Relaxed structures from a DFT study of Hf at the Σ3 (111)[1-10] symmetric tilt grain boundary in fcc Cu

They can include metastable forms and reference structures, such as a clean host or a free molecule. Learned potentials proposed many of the starting structures, and made any amorphous part.

A periodic cell (Cu143Hf), relaxed in r2SCAN with the first 12 atoms held:
144
Lattice="7.5851 -4.3793 0 7.5851 4.3793 0 0 0 24.7719" pbc="T T T"
Cu 5.057 -2.19 0
Cu 7.585 -2.19 0
Cu 10.113 -2.19 0
Cu 1.264 0 0
Cu 3.793 0 0
Cu 6.321 0 0
Cu 8.849 0 0
Cu 11.378 0 0
Cu 13.906 0 0
Cu 5.057 2.19 0
Cu 7.585 2.19 0
Cu 10.113 2.19 0
Cu 6.315 -2.916 2.058
Cu 8.844 -2.917 2.059
Cu 2.521 -0.726 2.059
Cu 5.051 -0.727 2.062
Cu 7.58 -0.726 2.062
Cu 10.107 -0.726 2.061
Cu 12.636 -0.727 2.062
Cu 3.787 1.464 2.058
Cu 6.315 1.463 2.062
Cu 8.843 1.463 2.058
Cu 11.372 1.463 2.062
Cu 7.58 3.653 2.059
Cu 7.572 -3.642 4.113
Cu 3.778 -1.451 4.112
Cu 6.308 -1.454 4.117
Cu 8.838 -1.457 4.113
Cu 11.367 -1.453 4.118
Cu 2.519 0.737 4.113
Cu 5.046 0.737 4.117
Cu 7.574 0.735 4.118
Cu 10.101 0.736 4.117
Cu 12.63 0.738 4.117
Cu 6.312 2.928 4.113
Cu 8.838 2.924 4.113
Cu 5.029 -2.174 6.167
Cu 7.566 -2.181 6.172
Cu 10.101 -2.18 6.171
Cu 1.249 0.009 6.16
Cu 3.779 0.012 6.171
Cu 6.305 0.009 6.181
Cu 8.834 -0.004 6.168
Cu 11.362 0.009 6.181
Cu 13.889 0.012 6.172
Cu 5.053 2.205 6.168
Cu 7.571 2.195 6.171
Cu 10.096 2.196 6.171
Cu 6.274 -2.892 8.206
Cu 8.829 -2.907 8.212
Cu 2.509 -0.719 8.213
Cu 5.027 -0.713 8.244
Cu 7.564 -0.731 8.245
Cu 10.094 -0.73 8.245
Cu 12.632 -0.711 8.245
Cu 8.829 1.441 8.208
Cu 3.799 1.487 8.208
Cu 6.311 1.476 8.245
Cu 11.348 1.477 8.244
Cu 7.565 3.661 8.212
Cu 7.517 -3.61 10.225
Cu 2.547 0.769 10.227
Cu 8.824 2.884 10.227
Cu 8.823 -1.48 10.323
Cu 3.739 -1.429 10.324
Cu 6.268 -1.437 10.299
Cu 11.38 -1.436 10.299
Cu 7.566 0.716 10.299
Cu 10.083 0.717 10.298
Cu 5.053 0.763 10.298
Cu 12.596 0.764 10.299
Cu 6.325 2.952 10.323
Cu 5.006 -2.16 12.387
Cu 7.491 -2.116 12.388
Cu 10.148 -2.115 12.387
Hf 1.234 0.018 12.386
Cu 3.841 0.047 12.385
Cu 6.29 0.016 12.386
Cu 8.82 -0.006 12.386
Cu 11.348 0.019 12.386
Cu 13.796 0.045 12.388
Cu 7.538 2.123 12.387
Cu 10.098 2.125 12.385
Cu 5.047 2.219 12.386
Cu 8.825 -1.479 14.45
Cu 3.739 -1.429 14.449
Cu 6.325 2.95 14.45
Cu 7.516 -3.609 14.549
Cu 6.269 -1.437 14.474
Cu 11.381 -1.436 14.473
Cu 7.566 0.716 14.473
Cu 10.083 0.716 14.473
Cu 2.547 0.768 14.545
Cu 5.053 0.763 14.473
Cu 12.596 0.763 14.474
Cu 8.825 2.884 14.545
Cu 5.027 -0.712 16.528
Cu 7.564 -0.732 16.528
Cu 10.095 -0.729 16.527
Cu 12.633 -0.711 16.528
Cu 6.311 1.476 16.527
Cu 11.348 1.477 16.528
Cu 6.275 -2.893 16.569
Cu 8.831 -2.907 16.56
Cu 2.51 -0.719 16.559
Cu 8.829 1.44 16.564
Cu 3.8 1.487 16.564
Cu 7.566 3.659 16.56
Cu 5.029 -2.174 18.606
Cu 7.567 -2.18 18.602
Cu 10.101 -2.179 18.601
Cu 1.249 0.009 18.612
Cu 3.778 0.012 18.599
Cu 6.305 0.009 18.591
Cu 8.833 -0.004 18.605
Cu 11.362 0.01 18.591
Cu 13.889 0.011 18.602
Cu 5.053 2.206 18.605
Cu 7.57 2.195 18.601
Cu 10.095 2.196 18.599
Cu 7.572 -3.642 20.66
Cu 3.776 -1.45 20.659
Cu 6.308 -1.453 20.655
Cu 8.837 -1.456 20.66
Cu 11.367 -1.452 20.655
Cu 2.518 0.738 20.659
Cu 5.045 0.738 20.655
Cu 7.573 0.736 20.655
Cu 10.1 0.736 20.655
Cu 12.629 0.738 20.655
Cu 6.312 2.928 20.66
Cu 8.837 2.925 20.659
Cu 6.314 -2.916 22.713
Cu 8.843 -2.916 22.713
Cu 2.52 -0.725 22.713
Cu 5.05 -0.726 22.71
Cu 7.579 -0.726 22.711
Cu 10.106 -0.726 22.711
Cu 12.635 -0.727 22.71
Cu 3.786 1.464 22.714
Cu 6.314 1.464 22.711
Cu 8.842 1.463 22.714
Cu 11.371 1.463 22.711
Cu 7.579 3.653 22.713

A periodic cell (Cu143Hf), relaxed in r2SCAN with the first 12 atoms held:
144
Lattice="7.5851 -4.3793 0 7.5851 4.3793 0 0 0 24.7719" pbc="T T T"
Cu 5.057 -2.19 0
Cu 7.585 -2.19 0
Cu 10.113 -2.19 0
Cu 1.264 0 0
Cu 3.793 0 0
Cu 6.321 0 0
Cu 8.849 0 0
Cu 11.378 0 0
Cu 13.906 0 0
Cu 5.057 2.19 0
Cu 7.585 2.19 0
Cu 10.113 2.19 0
Cu 6.315 -2.915 2.063
Cu 8.842 -2.915 2.06
Cu 2.523 -0.728 2.06
Cu 5.048 -0.725 2.057
Cu 7.579 -0.727 2.063
Cu 10.107 -0.73 2.058
Cu 12.636 -0.726 2.062
Cu 3.788 1.464 2.06
Cu 6.315 1.464 2.061
Cu 8.843 1.463 2.062
Cu 11.371 1.463 2.061
Cu 7.582 3.654 2.058
Cu 7.573 -3.641 4.118
Cu 3.78 -1.456 4.117
Cu 8.836 -1.454 4.118
Cu 11.37 -1.453 4.117
Cu 6.298 -1.447 4.111
Cu 2.518 0.736 4.107
Cu 5.047 0.738 4.117
Cu 7.574 0.736 4.122
Cu 10.102 0.723 4.112
Cu 12.631 0.736 4.122
Cu 6.321 2.932 4.112
Cu 8.84 2.923 4.117
Cu 5.033 -2.177 6.186
Cu 7.543 -2.166 6.153
Cu 10.098 -2.181 6.161
Cu 1.249 0.009 6.161
Cu 3.777 0.009 6.16
Cu 6.298 0.014 6.186
Cu 8.832 -0.001 6.187
Cu 11.363 -0.001 6.187
Cu 13.898 0.015 6.187
Cu 5.066 2.213 6.154
Cu 7.578 2.202 6.187
Cu 10.098 2.169 6.154
Cu 6.284 -2.895 8.245
Cu 8.786 -2.884 8.179
Cu 2.51 -0.769 8.179
Cu 7.545 -0.711 8.245
Cu 12.644 -0.71 8.245
Cu 8.833 1.447 8.245
Cu 11.356 1.447 8.243
Cu 3.817 1.495 8.18
Cu 6.321 1.485 8.243
Cu 5.019 -0.709 8.259
Cu 10.093 -0.743 8.259
Cu 7.586 3.673 8.259
Cu 7.483 -3.636 10.328
Cu 3.805 -1.515 10.323
Cu 6.296 -1.446 10.327
Cu 8.786 -1.379 10.328
Cu 11.396 -1.377 10.326
Hf 2.504 0.743 10.337
Cu 5.111 0.746 10.323
Cu 7.56 0.742 10.323
Cu 10.089 0.742 10.327
Cu 12.618 0.745 10.323
Cu 6.298 2.933 10.327
Cu 8.786 2.862 10.326
Cu 5.047 -2.184 12.41
Cu 7.575 -2.184 12.405
Cu 6.311 0.005 12.41
Cu 8.82 0.038 12.412
Cu 11.35 0.038 12.41
Cu 13.858 0.005 12.412
Cu 5.008 2.193 12.404
Cu 7.538 2.194 12.41
Cu 10.086 2.229 12.404
Cu 10.084 -2.115 12.478
Cu 1.184 -0.013 12.478
Cu 3.814 -0.013 12.478
Cu 7.549 -3.629 14.502
Cu 3.77 -1.463 14.499
Cu 6.293 -1.444 14.474
Cu 8.813 -1.439 14.502
Cu 11.368 -1.439 14.499
Cu 2.507 0.742 14.489
Cu 5.048 0.75 14.499
Cu 7.561 0.742 14.478
Cu 10.091 0.737 14.474
Cu 12.619 0.744 14.478
Cu 6.303 2.935 14.474
Cu 8.826 2.917 14.499
Cu 6.298 -2.905 16.545
Cu 8.832 -2.91 16.545
Cu 2.511 -0.722 16.544
Cu 5.036 -0.718 16.542
Cu 7.561 -0.718 16.545
Cu 10.096 -0.723 16.544
Cu 12.631 -0.717 16.544
Cu 3.776 1.47 16.544
Cu 6.308 1.475 16.544
Cu 8.832 1.462 16.544
Cu 11.358 1.463 16.544
Cu 7.57 3.661 16.544
Cu 5.038 -2.179 18.6
Cu 7.57 -2.181 18.601
Cu 10.099 -2.182 18.601
Cu 1.25 0.008 18.601
Cu 3.777 0.009 18.6
Cu 6.302 0.01 18.6
Cu 8.834 0.006 18.601
Cu 11.361 0.007 18.601
Cu 13.893 0.01 18.601
Cu 5.042 2.2 18.599
Cu 7.571 2.2 18.601
Cu 10.097 2.197 18.599
Cu 7.575 -3.643 20.657
Cu 3.779 -1.453 20.657
Cu 6.309 -1.453 20.657
Cu 8.838 -1.454 20.657
Cu 11.366 -1.453 20.657
Cu 2.517 0.737 20.656
Cu 5.044 0.738 20.657
Cu 7.573 0.737 20.654
Cu 10.101 0.736 20.659
Cu 12.63 0.737 20.653
Cu 6.309 2.926 20.659
Cu 8.838 2.926 20.657
Cu 6.314 -2.917 22.711
Cu 8.843 -2.916 22.712
Cu 2.521 -0.725 22.712
Cu 5.049 -0.726 22.712
Cu 7.579 -0.725 22.711
Cu 10.107 -0.727 22.712
Cu 12.634 -0.725 22.711
Cu 3.785 1.463 22.712
Cu 6.315 1.463 22.712
Cu 8.842 1.464 22.711
Cu 11.372 1.464 22.712
Cu 7.579 3.653 22.712

A slab (Cu143Hf), relaxed in r2SCAN with the first 12 atoms held:
144
Lattice="7.5851 -4.3793 0 7.5851 4.3793 0 0 0 35.64" pbc="T T F"
Cu 5.057 -2.19 18.85
Cu 7.586 -2.19 18.85
Cu 10.114 -2.19 18.85
Cu 1.265 0 18.85
Cu 3.793 0 18.85
Cu 6.322 0 18.85
Cu 8.85 0 18.85
Cu 11.378 0 18.85
Cu 13.907 0 18.85
Cu 5.057 2.189 18.85
Cu 7.586 2.189 18.85
Cu 10.114 2.189 18.85
Cu 1.263 0.057 6.184
Cu 7.536 2.164 6.183
Cu 10.161 2.163 6.184
Cu 5.083 -2.209 6.445
Cu 7.588 -2.155 6.445
Cu 10.108 -2.155 6.447
Cu 6.29 -0.011 6.447
Cu 11.408 -0.012 6.445
Cu 5.029 2.171 6.445
Cu 3.757 -0.019 6.46
Cu 8.848 0.042 6.46
Cu 13.939 -0.018 6.458
Hf 8.849 2.92 8.289
Cu 7.558 -3.58 8.499
Cu 3.864 -1.473 8.499
Cu 6.32 -1.459 8.519
Cu 11.376 -1.459 8.519
Cu 8.848 -1.446 8.505
Cu 5.044 0.724 8.505
Cu 7.536 0.675 8.499
Cu 10.162 0.675 8.499
Cu 12.652 0.725 8.505
Cu 2.552 0.801 8.499
Cu 6.247 2.909 8.498
Cu 6.31 -2.915 10.584
Cu 8.851 -2.931 10.568
Cu 2.548 -0.721 10.585
Cu 5.069 -0.721 10.585
Cu 7.59 -0.743 10.585
Cu 10.113 -0.744 10.585
Cu 12.633 -0.722 10.584
Cu 8.851 1.439 10.586
Cu 3.807 1.462 10.585
Cu 6.332 1.465 10.568
Cu 11.37 1.464 10.567
Cu 7.567 3.66 10.586
Cu 5.05 -2.185 12.645
Cu 7.583 -2.194 12.645
Cu 10.111 -2.193 12.645
Cu 1.262 -0.001 12.645
Cu 6.323 0.004 12.645
Cu 11.371 0.004 12.645
Cu 5.06 2.194 12.645
Cu 7.585 2.192 12.645
Cu 10.11 2.192 12.646
Cu 3.8 0.008 12.658
Cu 8.847 -0.01 12.658
Cu 13.895 0.007 12.66
Cu 7.584 -3.649 14.713
Cu 3.791 -1.458 14.712
Cu 6.32 -1.459 14.715
Cu 8.848 -1.464 14.72
Cu 11.377 -1.459 14.715
Cu 2.528 0.731 14.713
Cu 5.06 0.733 14.72
Cu 7.584 0.731 14.713
Cu 10.111 0.731 14.712
Cu 12.636 0.734 14.719
Cu 6.32 2.921 14.713
Cu 8.848 2.92 14.715
Cu 6.319 -2.919 16.779
Cu 8.847 -2.92 16.78
Cu 2.526 -0.728 16.778
Cu 5.053 -0.729 16.779
Cu 7.583 -0.727 16.779
Cu 10.111 -0.727 16.779
Cu 12.641 -0.729 16.779
Cu 3.789 1.461 16.779
Cu 6.32 1.462 16.78
Cu 8.847 1.461 16.778
Cu 11.374 1.462 16.78
Cu 7.583 3.651 16.778
Cu 6.324 -2.92 20.92
Cu 8.852 -2.921 20.92
Cu 2.531 -0.731 20.92
Cu 5.06 -0.731 20.92
Cu 7.588 -0.73 20.92
Cu 10.117 -0.73 20.92
Cu 12.645 -0.731 20.919
Cu 3.795 1.459 20.92
Cu 6.324 1.459 20.92
Cu 8.852 1.46 20.921
Cu 11.38 1.459 20.92
Cu 7.589 3.648 20.921
Cu 7.59 -3.65 22.986
Cu 3.797 -1.461 22.986
Cu 6.325 -1.461 22.987
Cu 8.854 -1.461 22.985
Cu 11.383 -1.46 22.987
Cu 2.533 0.729 22.986
Cu 5.062 0.729 22.984
Cu 7.59 0.729 22.986
Cu 10.118 0.729 22.986
Cu 12.646 0.729 22.985
Cu 6.325 2.918 22.986
Cu 8.854 2.919 22.987
Cu 5.062 -2.191 25.052
Cu 7.59 -2.19 25.052
Cu 10.118 -2.19 25.052
Cu 1.269 -0.001 25.052
Cu 3.798 0 25.052
Cu 6.326 0 25.052
Cu 8.854 -0.001 25.052
Cu 11.383 0 25.052
Cu 13.911 0 25.052
Cu 5.062 2.189 25.052
Cu 7.59 2.189 25.052
Cu 10.118 2.189 25.052
Cu 6.325 -2.919 27.112
Cu 8.853 -2.919 27.112
Cu 2.532 -0.73 27.111
Cu 5.061 -0.73 27.112
Cu 7.589 -0.73 27.112
Cu 10.117 -0.73 27.112
Cu 12.646 -0.729 27.112
Cu 3.796 1.46 27.112
Cu 6.325 1.46 27.112
Cu 8.853 1.46 27.111
Cu 11.381 1.46 27.112
Cu 7.589 3.65 27.112
Cu 7.591 -3.65 29.155
Cu 3.799 -1.461 29.155
Cu 6.327 -1.461 29.155
Cu 8.855 -1.461 29.155
Cu 11.384 -1.461 29.155
Cu 2.535 0.729 29.155
Cu 5.063 0.729 29.155
Cu 7.591 0.729 29.155
Cu 10.12 0.729 29.155
Cu 12.648 0.729 29.155
Cu 6.327 2.919 29.155
Cu 8.856 2.919 29.155

A slab (Cu143Hf), relaxed in r2SCAN with the first 12 atoms held:
144
Lattice="7.5851 -4.3793 0 7.5851 4.3793 0 0 0 35.64" pbc="T T F"
Cu 5.057 -2.19 18.85
Cu 7.586 -2.19 18.85
Cu 10.114 -2.19 18.85
Cu 1.265 0 18.85
Cu 3.793 0 18.85
Cu 6.322 0 18.85
Cu 8.85 0 18.85
Cu 11.378 0 18.85
Cu 13.907 0 18.85
Cu 5.057 2.189 18.85
Cu 7.586 2.189 18.85
Cu 10.114 2.189 18.85
Cu 5.053 -2.187 6.481
Cu 7.582 -2.187 6.481
Cu 10.11 -2.187 6.481
Cu 1.261 0.003 6.481
Cu 3.789 0.003 6.481
Cu 6.318 0.002 6.481
Cu 8.846 0.002 6.481
Cu 11.374 0.002 6.481
Cu 13.903 0.003 6.481
Cu 5.053 2.192 6.481
Cu 7.582 2.192 6.481
Cu 10.11 2.192 6.481
Cu 7.581 -3.646 8.523
Cu 3.788 -1.457 8.523
Cu 6.317 -1.457 8.523
Cu 8.845 -1.457 8.523
Cu 11.373 -1.457 8.523
Cu 2.524 0.733 8.524
Cu 5.053 0.733 8.523
Cu 7.581 0.733 8.523
Cu 10.109 0.733 8.523
Cu 12.638 0.733 8.523
Cu 6.317 2.923 8.523
Cu 8.845 2.923 8.523
Cu 6.32 -2.918 10.582
Cu 8.848 -2.918 10.583
Cu 2.527 -0.729 10.583
Cu 5.056 -0.729 10.582
Cu 7.584 -0.729 10.582
Cu 10.112 -0.729 10.582
Cu 12.641 -0.729 10.582
Cu 3.792 1.461 10.583
Cu 6.32 1.461 10.582
Cu 8.848 1.461 10.582
Cu 11.377 1.461 10.582
Cu 7.584 3.651 10.582
Cu 5.055 -2.188 12.648
Cu 7.583 -2.188 12.648
Cu 10.112 -2.188 12.648
Cu 1.262 0.001 12.648
Cu 3.791 0.001 12.648
Cu 6.319 0.001 12.648
Cu 8.848 0.002 12.648
Cu 11.376 0.002 12.648
Cu 13.904 0.001 12.648
Cu 5.055 2.191 12.648
Cu 7.583 2.191 12.648
Cu 10.112 2.191 12.648
Cu 7.582 -3.647 14.714
Cu 3.79 -1.458 14.714
Cu 6.318 -1.458 14.715
Cu 8.847 -1.458 14.714
Cu 11.375 -1.458 14.714
Cu 2.526 0.732 14.714
Cu 5.054 0.732 14.714
Cu 7.582 0.732 14.715
Cu 10.111 0.732 14.716
Cu 12.639 0.732 14.715
Cu 6.318 2.921 14.716
Cu 8.847 2.921 14.714
Cu 6.318 -2.918 16.78
Cu 8.847 -2.918 16.779
Cu 2.525 -0.728 16.779
Cu 5.054 -0.728 16.78
Cu 7.583 -0.728 16.78
Cu 10.111 -0.728 16.779
Cu 12.639 -0.728 16.779
Cu 3.789 1.462 16.779
Cu 6.318 1.461 16.779
Cu 8.846 1.462 16.779
Cu 11.375 1.462 16.779
Cu 7.582 3.651 16.779
Cu 6.324 -2.92 20.919
Cu 8.852 -2.921 20.922
Cu 2.529 -0.728 20.922
Cu 5.057 -0.73 20.92
Cu 7.588 -0.731 20.919
Cu 10.114 -0.731 20.92
Cu 12.641 -0.731 20.919
Cu 3.792 1.459 20.922
Cu 6.32 1.458 20.919
Cu 8.85 1.461 20.919
Cu 11.379 1.462 20.919
Cu 7.587 3.65 20.92
Cu 7.587 -3.649 22.988
Cu 3.791 -1.459 22.988
Cu 6.32 -1.459 22.98
Cu 8.85 -1.461 22.988
Cu 11.378 -1.461 22.987
Cu 2.529 0.73 22.993
Cu 5.056 0.731 22.988
Cu 7.586 0.73 22.981
Cu 10.114 0.729 22.98
Cu 12.642 0.73 22.981
Cu 6.322 2.921 22.98
Cu 8.85 2.92 22.987
Cu 5.056 -2.188 25.046
Cu 6.32 0.001 25.046
Cu 8.851 -0.005 25.047
Cu 11.379 -0.003 25.047
Cu 13.912 0.002 25.047
Cu 7.589 2.191 25.047
Cu 7.585 -2.189 25.052
Cu 10.116 -2.191 25.057
Cu 1.267 -0.001 25.057
Cu 3.794 0 25.056
Cu 5.06 2.191 25.052
Cu 10.115 2.187 25.052
Cu 6.311 -2.911 27.106
Cu 8.855 -2.922 27.138
Cu 2.529 -0.723 27.139
Cu 5.051 -0.726 27.111
Cu 7.573 -0.725 27.106
Cu 10.114 -0.737 27.11
Cu 12.655 -0.727 27.105
Cu 8.854 1.447 27.105
Cu 11.376 1.447 27.105
Cu 3.788 1.457 27.139
Cu 6.332 1.469 27.105
Cu 7.592 3.653 27.11
Cu 7.517 -3.654 29.17
Cu 3.833 -1.519 29.169
Cu 6.325 -1.461 29.18
Cu 8.82 -1.398 29.17
Cu 11.412 -1.398 29.17
Cu 5.129 0.726 29.169
Cu 7.587 0.73 29.173
Cu 10.116 0.731 29.179
Cu 12.644 0.729 29.173
Cu 6.321 2.918 29.179
Cu 8.813 2.86 29.17
Hf 2.531 0.729 29.49
